Relaxed structures: amorphous Hf27Ta27Zr24La22 oxide

A learned potential made each cell by melting and quenching, and DFT then relaxed it at 0 K.

A cell of the glass, with its volume free (Hf9La7O67Ta9Zr8), relaxed in r2SCAN+rVV10:
100
Lattice="11.0769 0 0 0 11.0769 0 0 0 11.0769" pbc="T T T"
O 7.135 2.689 0.081
O 0.476 6.029 0.136
Hf 4.614 6.535 0.097
O 0.788 9.948 0.239
O 5.853 8.533 0.335
La 9.223 10.516 0.448
Hf 0.911 7.956 0.63
O 11.037 1.221 0.678
O 9.635 3.815 0.803
Hf 9.626 5.87 0.796
O 2.871 7.382 0.813
O 5.616 4.793 1.127
O 9.96 8.022 1.098
O 6.477 0.251 1.382
O 2.825 0.991 1.419
O 1.122 3.631 1.382
O 7.788 6.53 1.579
Ta 10.659 2.617 2.039
O 8.988 1.507 2.062
Hf 7.012 2.08 2.059
O 4.893 6.854 2.145
O 4.06 9.413 2.294
Zr 6.036 9.636 2.266
O 8.238 9.668 2.443
Ta 6.482 5.64 2.643
O 10.154 6.078 2.739
O 1.308 7.992 2.671
Ta 3.238 7.766 2.769
O 7.31 3.969 2.938
Zr 8.918 7.774 3.031
O 5.018 2.148 3.128
O 0.834 1.574 3.274
Zr 2.94 1.793 3.271
O 6.681 7.968 3.571
O 10.285 3.479 3.747
O 2.971 6.107 3.836
O 7.337 1.538 4.054
La 0.7 5.605 4.123
O 8.123 6.211 4.317
O 10.072 8.735 4.307
O 5.764 10.528 4.3
O 2.175 3.508 4.398
O 5.574 5.548 4.404
O 3.134 8.72 4.519
O 3.321 0.435 4.642
La 8.693 10.782 4.728
Ta 5.614 1.473 5.014
Hf 0.376 2.388 5.19
Zr 3.888 4.733 5.156
O 10.881 0.282 5.333
La 0.946 9.29 5.306
La 8.269 3.902 5.403
Ta 6.817 7.267 5.444
O 4.374 2.833 5.629
Ta 4.264 9.831 5.622
O 8.033 8.529 6.026
O 0.081 4.487 6.055
O 5.257 8.289 6.083
O 9.641 2.222 6.156
O 6.779 2.236 6.32
O 5.113 0.311 6.574
O 6.923 5.751 6.586
O 1.134 7.116 6.661
O 3.722 5.696 6.807
O 1.129 1.82 6.982
O 2.896 9.8 6.951
O 8.626 10.814 7.16
Hf 10.36 0.882 7.526
O 11.023 9.794 7.45
O 9.065 4.47 7.78
Hf 10.875 5.433 7.78
O 9.487 6.98 7.944
La 3.196 1.21 7.97
Zr 2.698 6.974 7.955
Zr 8.794 8.94 8.091
La 6.801 1.114 8.404
O 7.005 7.872 8.431
Hf 7.579 5.826 8.496
O 1.705 5.458 8.712
O 7.084 3.748 8.876
O 9.069 1.63 9.011
O 5.104 10.528 9.004
O 4.816 2.332 9.149
Ta 0.794 9.717 9.168
O 0.291 0.535 9.291
O 4.298 7.729 9.328
O 10.94 3.991 9.389
O 1.56 8.022 9.547
Ta 5.83 8.967 9.567
O 7.631 9.978 9.634
O 10.097 9.141 9.703
O 2.521 10.716 9.7
Zr 8.973 3.449 9.811
O 5.948 5.78 9.791
O 2.126 2.385 10.078
O 8.683 5.568 10.172
Zr 5.592 3.779 10.268
Hf 1.572 4.332 10.526
O 3.552 4.873 10.631
Ta 1.693 0.805 11.024

A cell of the glass, with its volume free (Hf9La7O67Ta9Zr8), relaxed in r2SCAN+rVV10:
100
Lattice="11.026 0 0 0 11.026 0 0 0 11.026" pbc="T T T"
O 9.079 4.525 0.019
O 5.294 7.314 0.023
Hf 10.9 5.581 0.05
Ta 9.736 8.583 0.087
O 1.84 5.628 0.238
Zr 5.877 9.407 0.242
O 9.815 1.901 0.396
O 2.005 2.54 0.458
Ta 3.088 0.86 0.697
O 7.235 2.744 1.122
O 9.924 7.028 1.231
O 4.774 1.838 1.384
O 3.862 5.858 1.516
O 1.141 0.337 1.605
O 9.446 9.721 1.552
Hf 9.108 3.266 1.713
O 7.148 7.681 1.797
O 4.541 9.001 1.835
O 6.825 10.582 1.785
O 10.902 4.491 1.884
La 2.308 4.17 2.075
Hf 5.211 7.128 2.277
Hf 6.407 1.513 2.593
O 3.276 0.364 2.669
Zr 7.931 9.201 2.904
O 8.641 1.717 3.042
O 8.383 4.429 3.235
O 1.019 2.437 3.442
Ta 1.471 0.557 3.498
La 9.981 6.136 3.546
Zr 4.306 9.824 3.682
O 6.158 3.09 3.789
O 5.794 5.846 3.763
O 3.757 7.648 3.827
O 6.132 8.913 3.918
O 5.587 0.41 4.133
O 1.001 7.259 4.095
O 10.898 10.747 4.204
O 9.485 8.283 4.391
O 2.416 4.689 4.514
Ta 6.932 4.652 4.534
O 2.227 9.965 4.515
O 8.204 10.382 4.576
Hf 9.291 1.029 4.739
Ta 2.709 6.61 4.951
O 2.305 1.406 5.237
Hf 0.352 8.827 5.226
O 10.948 4.744 5.316
O 8.248 5.995 5.309
Ta 1.048 3.237 5.402
O 10.664 2.079 5.758
Zr 6.549 10.483 5.76
O 7.741 1.477 5.852
O 4.354 10.079 5.877
O 4.086 6.114 6.147
O 6.462 4.027 6.333
O 2.085 7.773 6.349
Zr 8.345 7.77 6.419
O 6.481 8.471 6.38
Ta 2.691 10.919 6.485
O 10.485 7.878 6.791
O 0.962 10.225 6.779
O 1.685 3.54 7.156
La 4.207 4.142 7.312
O 8.333 9.803 7.316
Hf 7.276 2.518 7.531
La 10.387 5.461 7.517
O 6.271 0.361 7.585
La 4.589 7.939 7.635
O 3.106 1.365 7.713
O 9.101 3.604 7.662
O 8.256 6.603 8.006
O 3.258 9.944 8.152
O 5.441 2.477 8.445
O 8.457 1.257 8.749
O 5.061 5.917 8.772
La 1.177 8.729 8.755
Hf 4.668 0.326 8.928
Ta 7.783 10.479 8.976
O 5.85 9.454 9.101
O 0.077 1.705 9.199
Zr 1.94 2.547 9.27
O 3.046 4.332 9.404
O 2.923 7.319 9.44
O 7.407 3.523 9.487
O 0.117 4.252 9.489
Hf 9.477 2.957 9.571
O 10.484 7.118 9.742
O 9.67 10.242 9.724
La 7.123 5.964 9.992
O 1.908 0.399 10.12
O 3.904 1.847 10.136
O 6.424 0.495 10.231
O 7.859 8.839 10.383
Ta 3.729 5.896 10.454
Zr 5.837 2.718 10.605
Zr -0.001 0.369 10.829
O 5.283 4.58 10.912
O 4.121 10.487 10.875
O 0.486 9.267 10.95

A cell of the glass, with its volume free (Hf9La7O67Ta9Zr8), relaxed in r2SCAN+rVV10:
100
Lattice="11.0497 0 0 0 11.0497 0 0 0 11.0497" pbc="T T T"
La 9.578 10.966 0.004
O 10.661 3.198 0.178
O 2.171 4.134 0.172
O 7.014 4.623 0.424
Zr 5.68 5.974 0.357
O 9.221 8.257 0.515
La 4.667 2.897 0.579
O 7.183 10.088 0.713
O 0.568 1.129 1.3
Zr 0.183 8.128 1.423
O 8.702 1.544 1.471
O 1.433 6.457 1.52
O 4.249 5.158 1.587
Ta 7.479 8.26 1.664
O 1.679 9.477 1.799
La 4.06 9.514 2.021
Hf 10.351 2.682 2.111
Ta 2.314 4.878 2.131
O 5.689 7.532 2.111
O 10.271 9.965 2.144
Zr 7.064 0.59 2.24
O 5.001 0.642 2.285
O 6.449 2.679 2.303
O 8.274 6.793 2.474
O 3.279 2.932 2.612
O 0.719 4.002 2.667
Ta 0.695 10.931 2.893
O 7.103 9.614 3.105
O 9.093 3.738 3.463
O 2.586 0.07 3.652
O 10.849 1.414 3.687
O 10.381 7.404 3.736
Hf 4.024 1.593 3.873
O 2.823 5.552 3.855
Ta 7.145 3.235 3.985
O 3.679 8.41 4.02
O 7.473 1.072 4.136
O 7.038 5.142 4.102
Hf 9.111 5.886 4.08
La 5.041 6.555 4.364
O 0.514 9.82 4.437
O 5.352 3.073 4.841
O 5.047 10.905 5.028
Hf 2.392 9.344 5.149
Hf 7.059 10.079 5.13
O 10.678 5.182 5.372
O 8.909 9.626 5.482
Zr 1.827 5.637 5.634
O 1.388 7.66 5.567
Zr 10.432 8.448 5.616
La 10.294 2.731 5.67
O 6.376 8.224 5.69
O 1.743 3.555 5.76
O 3.424 1.512 5.851
O 7.749 3.129 5.861
O 8.721 6.724 5.906
O 3.576 6.308 6.354
O 9.141 0.877 6.896
Hf 5.981 3.539 6.86
O 3.222 9.755 6.856
O 0.457 9.995 6.941
Ta 4.615 0.134 6.952
O 6.084 5.544 7.028
O 6.727 10.813 6.985
O 0.716 1.642 7.144
Ta 2.483 2.56 7.244
Zr 10.085 5.671 7.334
Hf 7.134 7.297 7.363
O 3.964 3.874 7.488
O 5.597 1.718 7.563
O 10.496 7.707 7.626
O 1.142 5.46 7.672
O 9.854 3.816 7.789
Ta 10.65 0.237 7.941
O 3.149 0.999 8.19
Ta 7.585 1.21 8.16
Hf 4.315 5.95 8.221
O 7.215 3.111 8.502
O 8.482 6.192 8.605
O 5.448 7.538 8.586
O 4.846 10.22 8.61
O 7.767 8.658 8.694
O 1.666 3.317 8.965
O 9.801 9.922 9.012
O 9.229 1.505 9.276
O 2.705 6.525 9.439
La 2.631 9.868 9.359
Zr 9.673 7.923 9.467
O 6.99 0.278 9.64
O 0.721 0.513 9.609
Ta 1.42 5.204 9.612
Zr 6.161 9.361 9.846
O 4.848 4.927 9.888
O 10.726 5.855 9.85
La 8.798 3.975 9.967
O 0.455 8.503 10.537
Hf 1.395 2.104 10.682
O 4.326 9.123 10.846
O 3.139 1.329 11.028
O 6.826 7.623 10.969

A cell of the glass, with its volume free (Hf9La8O66Ta8Zr8), relaxed in r2SCAN+rVV10:
99
Lattice="11.0718 0 0 0 11.0718 0 0 0 11.0718" pbc="T T T"
Zr 2.193 1.332 0.057
O 1.761 10.406 0.144
O 6.343 6.899 0.234
O 3.402 6.057 0.267
O 3.236 3.107 0.513
O 6.68 3.308 0.519
O 10.015 6.404 0.498
O 7.518 9.396 0.504
O 9.841 10.347 0.474
O 5.171 1.086 0.89
Ta 2.254 4.771 1.011
La 7.943 5.276 1.038
O 0.942 8.338 0.989
O 0.291 1.22 1.167
O 8.155 0.998 1.331
O 9.484 3.461 1.346
O 4.458 9.153 1.444
Zr 0.391 10.309 1.844
Hf 6.62 2.016 2.024
Ta 8.254 10.181 1.976
O 2.877 0.865 2.103
Hf 10.945 7.051 2.137
O 1.343 3.301 2.217
Ta 4.542 10.797 2.163
La 4.903 6.815 2.323
O 1.437 5.887 2.37
O 9.848 8.838 2.469
Zr 10.611 2.442 2.62
O 3.695 4.656 2.603
O 6.455 10.982 2.822
O 9.185 6.227 2.888
O 9.753 0.194 3.083
Hf 3.173 2.788 3.089
O 6.737 5.474 3.058
O 7.579 8.84 3.419
O 5.068 2.178 3.627
O 7.582 2.955 3.622
O 1.306 9.847 3.587
O 3.245 7.732 4.026
O 4.075 10.359 3.975
Hf 8.433 4.787 4.19
Ta 9.056 7.84 4.225
O 0.424 1.459 4.261
O 10.322 3.893 4.25
O 10.963 7.276 4.264
O 2.409 3.391 4.787
Ta 2.551 9.257 4.939
La 1.992 5.921 4.966
Zr 10.05 0.141 5.138
Zr 6.154 3.016 5.256
O 8.388 6.501 5.329
La 6.097 10.039 5.254
O 5.691 7.704 5.378
O 5.268 4.777 5.538
O 9.385 9.224 5.495
O 8.057 0.506 5.624
Zr 0.602 2.908 5.655
O 7.957 3.908 5.997
O 1.706 7.981 6.078
O 0.673 10.492 6.157
O 3.704 9.875 6.389
Ta 5.365 6.378 6.576
O 10.255 1.644 6.663
O 0.847 4.577 6.819
O 5.955 1.993 6.889
O 3.524 6.194 7.045
La 10.813 8.31 7.198
O 1.669 2.074 7.254
O 6.335 10.51 7.54
Zr 7.655 0.964 7.612
O 6.949 5.872 7.563
Hf 8.582 4.631 7.819
O 9.857 6.28 7.821
Hf 0.539 0.479 7.891
O 9.822 10.605 8.262
O 5.182 7.55 8.371
O 7.916 2.847 8.608
Zr 1.256 3.606 8.597
La 4.263 10.076 8.564
O 1.486 9.899 8.659
O 10.279 4.059 9.004
O 3.03 4.274 9.013
O 7.78 8.26 9.033
Hf 3.53 6.302 9.18
O 1.38 6.823 9.23
O 5.295 5.273 9.477
Ta 6.695 6.781 9.468
O 7.861 0.402 9.611
O 3.509 1.064 9.637
O 0.688 1.759 9.635
O 8.206 5.541 9.725
Hf 10.594 6.037 9.728
O 10.555 8.333 9.679
La 5.081 2.955 9.879
O 3.253 8.309 9.901
Hf 8.816 9.707 9.923
Ta 1.426 8.715 10.19
La 9.34 2.071 10.518
O 0.957 4.682 10.687

A cell of the glass, with its volume free (Hf9La7O67Ta9Zr8), relaxed in r2SCAN+rVV10:
100
Lattice="11.0129 0 0 0 11.0129 0 0 0 11.0129" pbc="T T T"
Hf 9.471 5.79 0.04
O 0.211 4.484 0.207
O 0.209 6.889 0.292
O 1.358 9.754 0.26
O 5.05 1.623 0.458
Hf 4.639 3.556 0.906
O 6.506 10.231 1.133
O 2.588 7.339 1.163
O 8.516 7.321 1.319
O 1.013 1.963 1.375
Zr 6.628 8.213 1.374
O 3.041 4.807 1.494
O 10.15 9.341 1.548
La 9.606 0.725 1.663
O 8.905 4.61 1.652
Zr 2.574 9.329 1.758
O 6.183 4.054 1.944
O 7.395 1.767 2.124
O 3.734 10.897 2.134
Hf 5.602 0.73 2.185
O 5.184 7.337 2.501
La 0.19 4.347 2.627
O 4.098 2.395 2.776
Zr 2.31 1.339 2.916
Ta 7.83 3.538 2.865
Zr 3.211 6.504 2.894
Ta 9.356 8.274 2.914
O 1.293 10.521 3.029
O 9.6 2.53 3.153
O 10.515 6.797 3.157
O 7.413 8.125 3.383
O 8.824 10.279 3.447
O 2.715 8.405 3.634
O 7.441 5.41 3.803
O 1.405 2.88 3.973
O 1.783 5.725 4.03
O 5.754 0.061 4.13
Ta 6.191 6.801 4.245
O 4.546 5.736 4.434
O 7.298 3.169 4.741
O 9.924 4.673 4.701
O 9.814 8.436 4.833
O 2.644 0.835 4.902
La 3.345 3.734 5.03
Zr 1.667 9.96 5.052
O 5.152 8.203 5.203
O 10.864 0.037 5.252
Zr 10.96 6.569 5.262
Ta 9.063 10.32 5.359
Ta 5.593 10.046 5.628
La 10.681 2.455 5.675
O 8.287 0.959 5.783
Hf 8.188 4.98 5.797
O 7.003 6.639 5.948
O 1.27 8.082 5.873
O 7.372 9.402 5.961
O 3.663 9.965 6.099
O 4.73 2.401 6.301
O 0.987 5.036 6.372
Hf 6.79 2.238 6.536
La 3.329 7.318 6.541
O 9.465 6.352 6.633
Hf 3.338 0.955 6.938
O 8.858 3.412 6.942
O 5.756 0.334 7.037
O 2.092 2.609 6.984
O 6.516 4.268 7.123
O 9.6 9.665 7.21
O 3.521 4.915 7.333
O 1.533 10.781 7.282
O 10.025 1.383 7.854
La 7.974 7.884 7.851
Ta 1.645 4.362 7.992
O 5.533 6.9 8.081
Ta 10.747 10.741 8.317
O 3.368 8.584 8.447
Zr 5.182 4.942 8.491
O 7.378 1.995 8.58
O 0.011 3.519 8.647
O 3.734 0.514 8.869
Ta 9.048 2.934 8.881
O 1.435 6.026 8.869
O 0.69 9.048 8.983
O 6.218 9.203 9.067
Hf 2.419 10.081 9.503
O 1.073 0.749 9.606
O 8.625 4.621 9.617
Ta 4.815 7.952 9.648
La 5.939 0.386 9.666
O 9.199 7.43 9.792
O 2.369 3.719 9.869
O 3.86 6.247 9.934
O 9.657 10.401 9.901
O 5.365 3.89 10.107
O 9.713 2.16 10.539
Hf 0.772 2.553 10.469
Hf 10.583 8.706 10.63
Zr 1.983 5.811 10.814
O 6.157 7.181 10.832
O 3.959 9.326 10.824

A cell of the glass, with its volume free (Hf9La7O67Ta9Zr8), relaxed in r2SCAN+rVV10:
100
Lattice="10.9667 0 0 0 10.9667 0 0 0 10.9667" pbc="T T T"
Hf 2.374 0.011 0.038
O 1.46 1.797 0.19
Zr 9.425 10.135 0.166
O 9.153 3.356 0.265
Hf 6.965 6.842 0.268
Hf 3.357 7.374 0.303
O 6.67 2.542 0.406
O 5.256 8.206 0.443
O 4.111 2.73 0.489
La 10.468 5.678 0.579
O 4.398 0.021 0.699
O 7.72 8.724 0.692
Ta 6.025 9.988 0.876
O 10.057 1.128 1.033
O 3.521 5.441 1.041
O 7.754 0.108 1.269
O 1.142 4.021 1.28
Hf 5.325 4.064 1.378
O 1.478 7.069 1.415
Hf 8.304 2.076 1.789
O 8.475 6.227 1.787
O 10.486 9.082 1.782
O 1.756 10.683 1.929
O 5.968 6.072 2.029
Hf 0.63 1.981 2.128
O 3.307 8.436 2.28
Ta 1.397 8.837 2.42
O 7.059 3.675 2.605
Zr 2.246 5.078 2.611
O 9.915 3.079 2.777
O 6.075 9.71 2.808
O 4.068 4.122 2.989
La 8.447 9.082 3.134
O 0.247 5.657 3.24
Ta 7.516 5.542 3.338
O 0.066 0.799 3.678
O 8.264 0.87 3.72
O 4.881 1.802 3.723
O 1.401 3.238 3.697
La 4.919 7.574 3.827
O 7.329 7.308 3.982
O 1.205 8.707 4.242
Ta 10.705 4.193 4.276
O 2.914 6.185 4.317
O 8.876 4.875 4.546
Ta 4.931 3.438 4.641
O 6.029 5.07 4.583
La 6.001 0.351 4.985
Ta 9.736 0.675 5.059
O 9.628 9.624 5.06
O 10.166 2.575 5.528
O 5.552 8.959 5.563
O 3.401 3.752 5.668
O 6.096 2.593 5.88
O 0.727 4.686 5.88
Hf 0.432 9.116 6.098
O 3.381 0.379 6.157
Ta 2.734 5.705 6.173
O 0.257 0.156 6.272
O 8.227 0.841 6.447
La 1.614 2.194 6.361
La 8.093 3.603 6.549
O 1.553 7.082 6.694
O 4.446 6.206 6.764
O 7.233 7.183 6.751
O 9.495 5.661 7.434
Ta 6.084 8.541 7.371
O 5.647 10.7 7.465
O 10.356 8.28 7.56
O 1.78 9.622 7.699
Ta 3.599 10.394 7.72
O 2.281 4.675 7.81
Zr 0.397 5.532 8.031
O 4.26 8.638 8.043
O 7.733 9.289 8.059
O 7.015 4.774 8.167
Hf 7.568 0.355 8.31
Zr 8.535 7.204 8.326
O 1.022 2.012 8.496
O 9.135 2.959 8.564
Zr 5.135 5.403 8.583
O 6.74 2.133 8.797
O 4.547 3.483 8.974
O 3.481 0.598 9.226
O 6.432 7.277 9.151
Hf 0.615 8.73 9.238
O 9.134 0.468 9.54
O 0.17 4.265 9.629
O 0.786 6.77 9.608
O 3.694 6.28 9.656
Zr 10.535 2.096 9.798
Zr 7.719 3.769 9.842
O 9.682 8.497 9.958
Zr 5.185 1.702 10.06
La 2.495 3.902 10.149
O 8.505 5.962 10.098
O 6.356 10.826 10.061
O 0.437 10.482 10.296
O 2.406 8.969 10.445
O 6.075 5.019 10.657
